Relaxed structures: P42/mnm CrO2(100) on Imm2 Cu2SnTe3(010)

2 cells of CrO2(100) on 1 of Cu2SnTe3(010), with [010] along [100]; the film is strained by +3.6% and −1.3% in the plane and −1.3% along its normal. The learned potential PET-MAD placed the film on the substrate, for up to three pairs of terminations. DFT then relaxed up to 6 Å on each side of the interface, with the rest of the substrate held and the rest of the film rigid, and the same atoms of each slab alone.

The interface (12 Cr, 4 Cu, 24 O, 2 Sn and 6 Te atoms), relaxed in r2SCAN+rVV10:
48
Lattice="4.3494 0 0 0 6.0386 0 0 0 40.32" pbc="T T F"
Te 2.164 4.525 7.41
Cu 4.34 5.583 8.118
Sn 2.167 3.203 9.813
Te 4.342 1.366 9.858
Cu 0 0.004 12.045
Te 2.175 4.703 12.164
Te 0.029 1.678 13.965
Cu 2.204 3.022 14.094
Sn 0.021 0.151 16.299
Te 2.211 4.338 16.298
Cu 2.337 3.012 18.398
Te 0.174 1.689 18.539
O 2.359 3.192 20.304
O 2.378 5.957 20.324
Cr 3.053 1.51 21.225
Cr 2.912 4.596 21.315
O 4.015 3.088 21.954
O 4.002 6.033 21.981
O 1.759 1.538 22.529
O 1.772 4.571 22.579
Cr 0.867 0.056 23.427
Cr 0.858 3.031 23.405
O 4.339 1.548 24.211
O 0.006 4.561 24.223
O 2.178 0.04 24.733
O 2.176 3.049 24.727
Cr 3.026 1.548 25.586
Cr 3.036 4.562 25.577
O 3.89 0.035 26.426
O 3.89 3.054 26.426
O 1.716 1.545 26.884
O 1.716 4.564 26.884
Cr 0.857 0.035 27.743
Cr 0.857 3.054 27.743
O 4.348 1.545 28.601
O 4.348 4.564 28.601
O 2.173 0.035 29.059
O 2.173 3.054 29.059
Cr 3.032 1.545 29.918
Cr 3.032 4.564 29.918
O 3.89 0.035 30.776
O 3.89 3.054 30.776
O 1.716 1.545 31.234
O 1.716 4.564 31.234
Cr 0.857 0.035 32.093
Cr 0.857 3.054 32.093
O 4.348 1.545 32.951
O 4.348 4.564 32.951

The strained slab of P42/mnm CrO2(100) alone (12 Cr and 24 O atoms), relaxed in r2SCAN+rVV10:
36
Lattice="4.3494 0 0 0 6.0386 0 0 0 25.6" pbc="T T F"
O 2.537 0.022 6.496
O 2.537 3.04 6.496
Cr 3.059 1.519 7.389
Cr 3.06 4.538 7.39
O 4.136 0.013 8.132
O 4.136 3.032 8.132
O 1.881 1.523 8.702
O 1.881 4.542 8.702
Cr 0.974 0.018 9.558
Cr 0.974 3.037 9.558
O 0.115 1.522 10.366
O 0.115 4.542 10.365
O 2.295 0.015 10.872
O 2.295 3.035 10.872
Cr 3.146 1.527 11.725
Cr 3.146 4.546 11.725
O 4.003 0.015 12.571
O 4.003 3.035 12.571
O 1.829 1.525 13.029
O 1.829 4.544 13.029
Cr 0.97 0.015 13.888
Cr 0.97 3.035 13.888
O 0.112 1.525 14.746
O 0.112 4.544 14.746
O 2.287 0.015 15.204
O 2.287 3.035 15.204
Cr 3.145 1.525 16.063
Cr 3.145 4.544 16.063
O 4.003 0.015 16.921
O 4.003 3.035 16.921
O 1.829 1.525 17.379
O 1.829 4.544 17.379
Cr 0.97 0.015 18.238
Cr 0.97 3.035 18.238
O 0.112 1.525 19.096
O 0.112 4.544 19.096
